Relaxed structures from a DFT study of Cr on Co's site at the basal ⟨a⟩ edge dislocation in Co (P63/mmc)

They can include metastable forms and reference structures, such as a clean host or a free molecule. Learned potentials proposed many of the starting structures, and made any amorphous part.

The defect in the dipole's cell (Co743Cr, net moment 1228.9 μB), relaxed in RPBE with the first 506 atoms held:
744
Lattice="39.1538 0 0 0.0682 24.4975 2.1788 0 0 8.7151" pbc="T T T"
Co 9.427 5.296 0.511
Co 12.111 5.293 0.528
Co 4.012 5.225 0.642
Co 6.728 5.303 0.561
Co 14.832 5.261 0.603
Co 38.115 0.956 0.746
Co 1.569 1.085 0.725
Co 17.309 1.12 0.718
Co 4.181 1.202 0.7
Co 14.694 1.227 0.691
Co 6.795 1.272 0.68
Co 9.428 1.291 0.673
Co 12.07 1.279 0.676
Co 25.227 4.828 0.71
Co 27.77 4.785 0.712
Co 30.311 4.782 0.713
Co 32.853 4.818 0.712
Co 22.678 4.904 0.705
Co 35.397 4.888 0.71
Co 20.113 5.01 0.694
Co 37.952 4.985 0.704
Co 1.378 5.101 0.686
Co 17.511 5.135 0.667
Co 5.88 9.446 0.857
Co 10.704 9.447 0.927
Co 8.297 9.457 0.914
Co 13.114 9.45 0.887
Co 8.098 3.301 1.234
Co 10.758 3.294 1.22
Co 2.815 3.167 1.345
Co 16.056 3.208 1.316
Co 5.452 3.277 1.287
Co 13.414 3.287 1.257
Co 34.178 2.823 1.438
Co 21.295 2.939 1.408
Co 36.756 2.914 1.421
Co 0.197 3.033 1.391
Co 18.688 3.068 1.37
Co 26.546 6.84 1.409
Co 29.05 6.818 1.407
Co 31.555 6.834 1.409
Co 24.046 6.899 1.417
Co 34.058 6.886 1.416
Co 21.556 6.989 1.432
Co 36.555 6.968 1.428
Co 39.034 7.077 1.449
Co 33.972 10.98 1.388
Co 21.711 11.099 1.433
Co 36.426 11.074 1.426
Co 19.091 7.109 1.463
Co 2.326 7.209 1.496
Co 16.668 7.256 1.538
Co 19.27 11.233 1.478
Co 38.873 11.199 1.466
Co 2.159 11.333 1.507
Co 16.831 11.371 1.524
Co 38.774 15.333 1.453
Co 2.073 15.455 1.482
Co 4.541 15.55 1.504
Co 16.923 15.485 1.489
Co 7.018 15.61 1.521
Co 9.498 15.634 1.53
Co 11.977 15.621 1.527
Co 14.454 15.571 1.511
Co 4.726 7.351 1.606
Co 4.603 11.448 1.552
Co 7.053 11.51 1.598
Co 9.497 11.519 1.625
Co 11.937 11.513 1.614
Co 14.385 11.471 1.573
Co 7.105 7.394 1.748
Co 14.284 7.38 1.679
Co 9.499 7.357 1.81
Co 11.901 7.366 1.789
Co 8.084 5.301 2.708
Co 10.768 5.293 2.689
Co 13.466 5.29 2.739
Co 2.685 5.163 2.847
Co 16.184 5.202 2.819
Co 5.364 5.279 2.782
Co 24.104 8.946 2.848
Co 26.58 8.887 2.831
Co 29.059 8.865 2.824
Co 31.539 8.88 2.83
Co 34.017 8.931 2.846
Co 36.408 13.135 2.837
Co 36.815 0.895 2.934
Co 0.264 1.021 2.915
Co 2.875 1.147 2.892
Co 18.617 1.054 2.909
Co 5.487 1.244 2.867
Co 16.001 1.18 2.883
Co 8.109 1.286 2.854
Co 10.75 1.288 2.852
Co 13.384 1.26 2.861
Co 26.499 4.802 2.89
Co 29.041 4.779 2.891
Co 31.582 4.795 2.891
Co 34.124 4.849 2.89
Co 23.953 4.862 2.887
Co 36.673 4.933 2.886
Co 0.084 5.042 2.875
Co 21.398 4.954 2.88
Co 18.818 5.07 2.862
Co 21.639 9.041 2.872
Co 36.488 9.019 2.867
Co 38.945 9.135 2.894
Co 19.189 9.169 2.905
Co 2.234 9.27 2.934
Co 19.297 13.301 2.887
Co 38.848 13.268 2.879
Co 2.138 13.397 2.919
Co 16.854 13.429 2.932
Co 38.682 17.392 2.898
Co 2 17.507 2.923
Co 17 17.535 2.927
Co 4.494 17.596 2.936
Co 14.507 17.618 2.94
Co 6.996 17.656 2.944
Co 9.501 17.681 2.947
Co 12.005 17.668 2.946
Co 1.774 21.559 2.94
Co 17.234 21.588 2.938
Co 4.356 21.657 2.92
Co 6.929 21.723 2.91
Co 12.077 21.736 2.91
Co 14.652 21.68 2.919
Co 9.502 21.751 2.907
Co 16.754 9.315 2.956
Co 4.665 9.403 2.997
Co 14.325 9.43 3.032
Co 4.591 13.5 2.958
Co 14.402 13.522 2.971
Co 7.047 13.562 2.987
Co 9.499 13.581 2.998
Co 11.949 13.57 2.994
Co 38.328 21.434 2.974
Co 9.501 9.449 3.107
Co 7.091 9.462 3.068
Co 11.908 9.45 3.091
Co 6.774 3.299 3.437
Co 9.428 3.297 3.399
Co 12.088 3.293 3.412
Co 1.503 3.099 3.549
Co 17.375 3.14 3.523
Co 4.133 3.23 3.496
Co 14.736 3.26 3.465
Co 35.466 2.864 3.609
Co 19.995 3.001 3.57
Co 38.051 2.971 3.586
Co 27.798 6.824 3.586
Co 30.302 6.821 3.586
Co 22.799 6.94 3.602
Co 25.295 6.865 3.591
Co 32.807 6.855 3.591
Co 35.308 6.923 3.6
Co 20.319 7.046 3.622
Co 37.798 7.02 3.615
Co 1.109 7.141 3.646
Co 35.2 11.022 3.585
Co 37.65 11.134 3.625
Co 20.49 11.164 3.634
Co 37.553 15.265 3.612
Co 0.845 15.397 3.647
Co 3.142 19.59 3.646
Co 15.861 19.616 3.647
Co 5.689 19.667 3.643
Co 8.231 19.712 3.642
Co 10.772 19.718 3.642
Co 13.314 19.685 3.644
Co 36.955 23.383 3.635
Co 0.411 23.512 3.613
Co 18.601 23.545 3.607
Co 3.012 23.633 3.595
Co 5.606 23.722 3.579
Co 13.402 23.739 3.573
Co 15.998 23.662 3.589
Co 8.2 23.768 3.565
Co 10.802 23.773 3.561
Co 17.873 7.18 3.671
Co 3.531 7.281 3.721
Co 0.939 11.266 3.665
Co 18.051 11.304 3.68
Co 3.38 11.396 3.708
Co 15.61 11.429 3.727
Co 18.152 15.428 3.654
Co 3.305 15.506 3.672
Co 15.69 15.533 3.68
Co 5.779 15.585 3.692
Co 8.258 15.627 3.706
Co 10.738 15.632 3.709
Co 13.216 15.601 3.699
Co 0.583 19.487 3.654
Co 15.473 7.331 3.782
Co 5.828 11.487 3.755
Co 8.277 11.519 3.794
Co 10.717 11.517 3.803
Co 13.16 11.499 3.775
Co 5.916 7.396 3.861
Co 13.095 7.382 3.925
Co 8.299 7.373 3.97
Co 10.701 7.354 3.988
Co 6.728 5.302 4.919
Co 9.427 5.296 4.868
Co 12.111 5.294 4.886
Co 14.694 1.227 5.049
Co 6.795 1.272 5.037
Co 9.428 1.291 5.031
Co 12.07 1.279 5.034
Co 1.378 5.101 5.043
Co 17.511 5.135 5.024
Co 4.011 5.226 4.999
Co 14.831 5.261 4.96
Co 25.342 8.911 5.017
Co 27.82 8.871 5.004
Co 30.299 8.868 5.004
Co 32.779 8.901 5.016
Co 22.87 8.989 5.038
Co 35.254 8.971 5.035
Co 37.628 13.2 5.037
Co 38.115 0.956 5.104
Co 1.569 1.085 5.083
Co 17.309 1.12 5.075
Co 4.181 1.202 5.058
Co 25.227 4.828 5.067
Co 27.77 4.785 5.07
Co 30.311 4.782 5.07
Co 32.853 4.818 5.07
Co 22.678 4.904 5.063
Co 35.397 4.888 5.068
Co 20.113 5.01 5.052
Co 37.952 4.985 5.061
Co 20.412 9.102 5.065
Co 37.719 9.074 5.058
Co 1.014 9.201 5.09
Co 17.97 9.241 5.106
Co 3.45 9.34 5.14
Co 0.915 13.334 5.078
Co 18.077 13.368 5.088
Co 3.363 13.453 5.117
Co 15.628 13.481 5.131
Co 0.76 17.452 5.092
Co 3.245 17.555 5.109
Co 5.744 17.63 5.119
Co 13.257 17.647 5.123
Co 15.755 17.58 5.113
Co 8.248 17.673 5.125
Co 10.753 17.679 5.126
Co 0.477 21.499 5.134
Co 3.067 21.612 5.108
Co 15.941 21.639 5.106
Co 5.642 21.695 5.093
Co 8.215 21.742 5.087
Co 10.789 21.749 5.087
Co 13.364 21.713 5.092
Co 5.88 9.446 5.214
Co 15.539 9.382 5.171
Co 13.114 9.45 5.245
Co 5.819 13.536 5.153
Co 8.274 13.576 5.174
Co 10.724 13.579 5.176
Co 13.175 13.552 5.164
Co 10.704 9.447 5.285
Co 8.297 9.457 5.272
Co 5.452 3.278 5.645
Co 8.099 3.301 5.591
Co 10.759 3.294 5.577
Co 13.414 3.287 5.615
Co 0.197 3.033 5.748
Co 18.688 3.068 5.727
Co 2.815 3.167 5.703
Co 16.056 3.208 5.674
Co 33.972 10.98 5.746
Co 6.902 23.75 5.75
Co 9.5 23.775 5.739
Co 12.103 23.761 5.744
Co 34.178 2.823 5.795
Co 21.295 2.939 5.766
Co 36.756 2.914 5.778
Co 26.546 6.84 5.767
Co 29.05 6.818 5.765
Co 31.555 6.834 5.767
Co 24.046 6.899 5.774
Co 34.058 6.886 5.774
Co 21.556 6.989 5.789
Co 36.555 6.968 5.786
Co 19.091 7.109 5.82
Co 39.034 7.077 5.806
Co 21.711 11.099 5.791
Co 36.426 11.074 5.784
Co 19.27 11.233 5.835
Co 38.873 11.199 5.823
Co 38.774 15.333 5.81
Co 2.073 15.455 5.839
Co 16.923 15.485 5.847
Co 38.447 19.429 5.842
Co 1.865 19.542 5.828
Co 4.416 19.633 5.823
Co 17.138 19.57 5.829
Co 6.96 19.694 5.821
Co 9.501 19.72 5.82
Co 12.043 19.706 5.822
Co 14.587 19.655 5.824
Co 38.261 23.447 5.803
Co 1.712 23.575 5.783
Co 17.298 23.608 5.777
Co 4.309 23.683 5.766
Co 14.7 23.706 5.76
Co 2.326 7.209 5.854
Co 16.668 7.256 5.895
Co 2.159 11.333 5.865
Co 4.603 11.448 5.91
Co 16.831 11.371 5.882
Co 14.385 11.471 5.93
Co 4.541 15.55 5.861
Co 7.018 15.61 5.879
Co 9.498 15.634 5.888
Co 11.977 15.621 5.884
Co 14.454 15.571 5.869
Co 4.726 7.352 5.964
Co 14.284 7.38 6.036
Co 7.053 11.51 5.956
Co 9.497 11.519 5.982
Co 11.937 11.513 5.972
Co 7.105 7.393 6.106
Co 11.901 7.366 6.147
Co 9.498 7.357 6.167
Co 10.768 5.293 7.047
Co 5.364 5.28 7.14
Co 8.084 5.301 7.065
Co 13.467 5.29 7.097
Co 2.875 1.147 7.249
Co 5.487 1.244 7.225
Co 16.001 1.18 7.24
Co 8.109 1.286 7.211
Co 10.75 1.288 7.21
Co 13.385 1.26 7.218
Co 26.499 4.802 7.247
Co 29.041 4.779 7.249
Co 31.582 4.795 7.249
Co 34.124 4.849 7.248
Co 23.953 4.862 7.244
Co 36.673 4.933 7.244
Co 0.084 5.042 7.233
Co 21.398 4.954 7.237
Co 18.818 5.07 7.22
Co 2.685 5.163 7.205
Co 16.184 5.202 7.176
Co 24.104 8.946 7.205
Co 26.58 8.887 7.188
Co 29.059 8.865 7.181
Co 31.539 8.88 7.188
Co 34.017 8.931 7.204
Co 21.639 9.041 7.229
Co 36.488 9.019 7.225
Co 36.408 13.135 7.194
Co 19.297 13.3 7.245
Co 38.848 13.268 7.237
Co 36.815 0.895 7.292
Co 0.264 1.021 7.273
Co 18.617 1.054 7.266
Co 38.945 9.135 7.252
Co 19.189 9.169 7.262
Co 2.234 9.27 7.291
Co 16.754 9.314 7.314
Co 2.138 13.397 7.276
Co 16.854 13.429 7.289
Co 4.591 13.5 7.315
Co 14.402 13.522 7.328
Co 7.047 13.562 7.345
Co 38.682 17.392 7.256
Co 2 17.507 7.28
Co 17.001 17.535 7.285
Co 4.494 17.596 7.293
Co 14.507 17.618 7.297
Co 6.996 17.656 7.302
Co 9.501 17.681 7.305
Co 12.005 17.668 7.304
Co 38.328 21.434 7.332
Co 1.774 21.558 7.298
Co 17.234 21.588 7.296
Co 4.356 21.658 7.278
Co 6.929 21.723 7.268
Co 12.077 21.736 7.267
Co 14.652 21.68 7.276
Co 9.502 21.751 7.265
Co 4.665 9.403 7.354
Co 14.325 9.43 7.389
Co 7.091 9.461 7.426
Co 11.908 9.45 7.449
Co 9.499 13.581 7.356
Co 11.949 13.57 7.351
Co 9.501 9.449 7.464
Co 6.773 3.299 7.794
Co 9.428 3.296 7.756
Co 12.088 3.293 7.769
Co 14.736 3.26 7.823
Co 19.995 3.001 7.927
Co 38.051 2.971 7.944
Co 1.503 3.099 7.906
Co 17.375 3.14 7.881
Co 4.133 3.23 7.853
Co 27.798 6.824 7.944
Co 30.302 6.821 7.944
Co 25.295 6.865 7.948
Co 32.807 6.855 7.948
Co 35.2 11.022 7.943
Co 5.605 23.722 7.937
Co 13.402 23.739 7.93
Co 15.998 23.662 7.947
Co 8.2 23.768 7.922
Co 10.802 23.773 7.919
Co 35.466 2.864 7.967
Co 22.799 6.94 7.959
Co 35.308 6.923 7.958
Co 20.319 7.046 7.98
Co 37.798 7.02 7.973
Co 1.109 7.141 8.003
Co 17.873 7.18 8.028
Co 37.65 11.134 7.982
Co 20.49 11.164 7.992
Co 0.939 11.266 8.022
Co 18.051 11.304 8.037
Co 37.553 15.265 7.969
Co 0.845 15.397 8.005
Co 18.152 15.428 8.011
Co 3.305 15.506 8.03
Co 15.69 15.532 8.037
Co 5.779 15.585 8.049
Co 0.583 19.487 8.012
Co 3.142 19.59 8.003
Co 15.861 19.616 8.005
Co 5.689 19.667 8
Co 8.231 19.712 7.999
Co 10.772 19.718 8
Co 13.314 19.685 8.001
Co 36.955 23.383 7.993
Co 0.411 23.512 7.971
Co 18.601 23.545 7.965
Co 3.012 23.633 7.953
Co 3.531 7.281 8.078
Co 15.473 7.33 8.139
Co 3.38 11.396 8.066
Co 15.61 11.429 8.085
Co 5.828 11.487 8.112
Co 13.16 11.5 8.132
Co 8.258 15.627 8.063
Co 10.738 15.632 8.067
Co 13.216 15.601 8.056
Co 5.916 7.397 8.218
Co 8.276 11.519 8.152
Co 10.717 11.517 8.16
Co 8.298 7.372 8.327
Co 10.701 7.354 8.346
Co 13.095 7.382 8.282
Co 25.342 8.911 9.374
Co 27.82 8.871 9.362
Co 30.299 8.868 9.361
Co 32.779 8.901 9.373
Co 22.87 8.989 9.395
Co 35.254 8.971 9.392
Co 20.412 9.102 9.423
Co 37.719 9.074 9.416
Co 1.014 9.201 9.448
Co 37.628 13.2 9.395
Co 0.915 13.334 9.435
Co 18.077 13.368 9.446
Co 0.76 17.452 9.449
Co 5.642 21.695 9.45
Co 8.215 21.742 9.444
Co 10.789 21.749 9.444
Co 13.364 21.713 9.449
Co 17.97 9.241 9.464
Co 3.45 9.34 9.498
Co 15.539 9.382 9.529
Co 3.363 13.453 9.475
Co 5.819 13.536 9.511
Co 15.628 13.481 9.489
Co 8.274 13.576 9.531
Co 10.724 13.579 9.534
Co 13.175 13.551 9.521
Co 3.245 17.555 9.466
Co 5.744 17.63 9.477
Co 13.257 17.647 9.48
Co 15.755 17.58 9.471
Co 8.248 17.673 9.482
Co 10.753 17.679 9.484
Co 0.477 21.499 9.492
Co 3.066 21.612 9.465
Co 15.941 21.639 9.463
Co 1.712 23.575 10.14
Co 17.298 23.608 10.134
Co 4.309 23.683 10.124
Co 6.902 23.75 10.108
Co 14.7 23.706 10.117
Co 9.5 23.776 10.097
Co 12.103 23.761 10.102
Co 38.447 19.429 10.2
Co 1.865 19.542 10.185
Co 4.416 19.632 10.18
Co 17.138 19.57 10.187
Co 6.96 19.694 10.178
Co 9.501 19.72 10.178
Co 12.043 19.706 10.179
Co 14.587 19.655 10.181
Co 38.261 23.447 10.16
Co 19.923 0.987 0.741
Co 27.724 0.732 0.792
Co 30.326 0.729 0.793
Co 25.126 0.778 0.778
Co 32.923 0.762 0.78
Co 35.516 0.841 0.764
Co 22.529 0.863 0.76
Co 24.248 15.093 1.345
Co 29.031 2.748 1.448
Co 23.88 2.839 1.431
Co 26.456 2.774 1.444
Co 31.606 2.766 1.446
Co 26.615 10.936 1.365
Co 29.066 10.918 1.357
Co 31.517 10.929 1.363
Co 24.161 10.995 1.392
Co 21.817 15.222 1.414
Co 36.335 15.195 1.408
Co 19.378 15.364 1.458
Co 26.682 17.089 2.598
Co 29.085 17.131 2.552
Co 31.479 17.116 2.582
Co 29.071 12.979 2.73
Co 31.513 12.981 2.746
Co 24.306 17.141 2.721
Co 33.857 17.119 2.711
Co 24.178 13.046 2.793
Co 26.629 12.987 2.75
Co 33.963 13.03 2.791
Co 21.736 13.161 2.842
Co 21.912 17.283 2.845
Co 36.248 17.255 2.838
Co 23.827 0.814 2.947
Co 21.227 0.922 2.93
Co 19.475 17.422 2.902
Co 26.424 0.746 2.964
Co 29.025 0.722 2.974
Co 31.626 0.739 2.966
Co 34.219 0.796 2.95
Co 22.458 21.327 3.018
Co 35.703 21.3 3.023
Co 19.833 21.465 2.97
Co 25.106 21.22 3.077
Co 27.751 21.215 3.141
Co 30.407 21.2 3.124
Co 33.063 21.208 3.081
Co 27.873 15.047 3.436
Co 30.281 15.041 3.434
Co 27.841 10.923 3.537
Co 30.291 10.919 3.537
Co 25.455 15.045 3.487
Co 32.692 15.042 3.481
Co 25.169 2.8 3.617
Co 27.744 2.755 3.625
Co 30.318 2.751 3.626
Co 32.891 2.789 3.622
Co 22.59 2.884 3.6
Co 32.744 10.949 3.552
Co 22.935 11.043 3.591
Co 25.388 10.96 3.555
Co 35.12 15.126 3.555
Co 23.031 15.153 3.561
Co 20.599 15.295 3.618
Co 21.212 23.412 3.629
Co 34.491 19.244 3.731
Co 23.655 19.268 3.723
Co 21.007 19.397 3.675
Co 37.147 19.368 3.677
Co 18.42 19.517 3.655
Co 26.445 23.226 3.677
Co 29.088 23.207 3.683
Co 31.725 23.219 3.678
Co 23.828 23.295 3.656
Co 34.342 23.275 3.661
Co 26.379 19.194 3.827
Co 31.769 19.197 3.808
Co 29.084 19.203 3.863
Co 27.879 17.14 4.735
Co 30.282 17.132 4.731
Co 25.493 17.101 4.825
Co 32.668 17.102 4.816
Co 27.851 12.98 4.915
Co 30.291 12.977 4.913
Co 32.737 12.999 4.946
Co 25.404 13.007 4.95
Co 22.956 13.098 4.997
Co 35.187 13.076 4.993
Co 20.517 13.231 5.044
Co 23.114 17.21 4.972
Co 35.048 17.182 4.961
Co 27.724 0.732 5.149
Co 25.125 0.774 5.135
Co 32.923 0.762 5.137
Co 35.516 0.841 5.121
Co 22.528 0.864 5.117
Co 19.923 0.987 5.099
Co 37.459 17.325 5.053
Co 20.7 17.355 5.059
Co 18.242 17.481 5.096
Co 18.53 21.53 5.131
Co 30.326 0.726 5.151
Co 34.383 21.243 5.231
Co 23.776 21.264 5.222
Co 21.141 21.396 5.171
Co 37.019 21.367 5.175
Co 26.418 21.201 5.289
Co 29.085 21.202 5.316
Co 31.741 21.198 5.284
Co 26.668 15.043 5.633
Co 29.076 15.049 5.603
Co 31.483 15.038 5.632
Co 26.615 10.936 5.722
Co 29.065 10.917 5.714
Co 31.517 10.929 5.721
Co 24.245 15.088 5.703
Co 33.905 15.072 5.696
Co 29.031 2.748 5.805
Co 23.88 2.838 5.789
Co 26.456 2.773 5.801
Co 31.605 2.766 5.803
Co 24.161 10.996 5.75
Co 21.817 15.223 5.772
Co 36.335 15.194 5.766
Co 19.378 15.364 5.816
Co 19.708 19.459 5.842
Co 22.52 23.348 5.821
Co 25.135 23.254 5.846
Co 35.649 23.324 5.826
Co 19.905 23.479 5.796
Co 24.999 19.214 5.941
Co 22.32 19.333 5.875
Co 35.831 19.305 5.877
Co 27.764 23.211 5.859
Co 30.409 23.209 5.861
Co 33.036 23.24 5.85
Co 27.736 19.204 6.014
Co 30.433 19.198 6.014
Co 33.128 19.204 5.953
Co 26.686 17.118 6.944
Co 29.081 17.141 6.9
Co 31.478 17.114 6.942
Co 26.627 12.987 7.108
Co 29.072 12.977 7.087
Co 31.513 12.982 7.105
Co 33.963 13.03 7.148
Co 24.306 17.134 7.081
Co 33.857 17.12 7.068
Co 24.179 13.047 7.153
Co 21.736 13.161 7.199
Co 21.913 17.284 7.203
Co 36.248 17.255 7.195
Co 26.424 0.747 7.321
Co 29.025 0.723 7.33
Co 31.626 0.739 7.323
Co 23.828 0.814 7.305
Co 34.219 0.796 7.308
Co 21.227 0.922 7.287
Co 19.476 17.422 7.26
Co 19.832 21.465 7.327
Co 25.093 21.221 7.429
Co 33.062 21.208 7.44
Co 22.458 21.326 7.376
Co 35.703 21.3 7.38
Co 27.751 21.202 7.485
Co 30.415 21.198 7.48
Co 27.872 15.039 7.786
Co 30.278 15.048 7.792
Co 32.692 15.041 7.839
Co 25.46 15.056 7.846
Co 27.841 10.922 7.895
Co 30.291 10.919 7.894
Co 32.744 10.949 7.91
Co 22.935 11.043 7.949
Co 25.388 10.96 7.913
Co 23.031 15.15 7.92
Co 35.12 15.127 7.913
Co 25.169 2.801 7.975
Co 27.744 2.754 7.982
Co 30.318 2.752 7.984
Co 32.891 2.789 7.979
Co 22.59 2.884 7.958
Co 20.599 15.295 7.975
Co 21.007 19.397 8.033
Co 37.147 19.368 8.034
Co 18.42 19.517 8.013
Co 26.446 23.226 8.031
Co 29.086 23.207 8.038
Co 31.724 23.218 8.036
Co 23.828 23.295 8.014
Co 34.342 23.275 8.018
Co 21.212 23.412 7.986
Co 26.364 19.209 8.143
Co 34.492 19.245 8.088
Co 23.657 19.264 8.086
Co 29.087 19.204 8.187
Co 31.766 19.194 8.173
Co 27.883 17.109 9.089
Co 30.28 17.141 9.092
Co 25.498 17.122 9.185
Co 32.667 17.098 9.174
Co 25.404 13.009 9.307
Co 27.851 12.98 9.272
Co 30.291 12.978 9.27
Co 32.737 12.999 9.303
Co 23.114 17.205 9.329
Co 35.048 17.183 9.319
Co 22.956 13.098 9.355
Co 35.187 13.076 9.35
Co 20.517 13.231 9.401
Co 37.459 17.325 9.411
Co 20.7 17.355 9.416
Co 18.242 17.481 9.453
Co 21.141 21.397 9.528
Co 37.018 21.367 9.533
Co 18.53 21.53 9.488
Co 26.409 21.223 9.624
Co 31.74 21.197 9.646
Co 34.384 21.243 9.588
Co 23.776 21.264 9.584
Co 29.094 21.22 9.652
Co 26.667 15.039 9.989
Co 29.076 15.05 9.962
Co 31.483 15.039 9.988
Co 33.905 15.071 10.054
Co 22.315 19.331 10.231
Co 35.833 19.306 10.235
Co 19.707 19.459 10.199
Co 27.764 23.212 10.218
Co 30.411 23.212 10.222
Co 33.036 23.24 10.207
Co 22.52 23.349 10.178
Co 25.133 23.255 10.208
Co 35.649 23.324 10.184
Co 19.905 23.479 10.154
Co 25.009 19.226 10.302
Co 33.137 19.203 10.307
Cr 27.727 19.215 10.371
Co 30.421 19.203 10.375
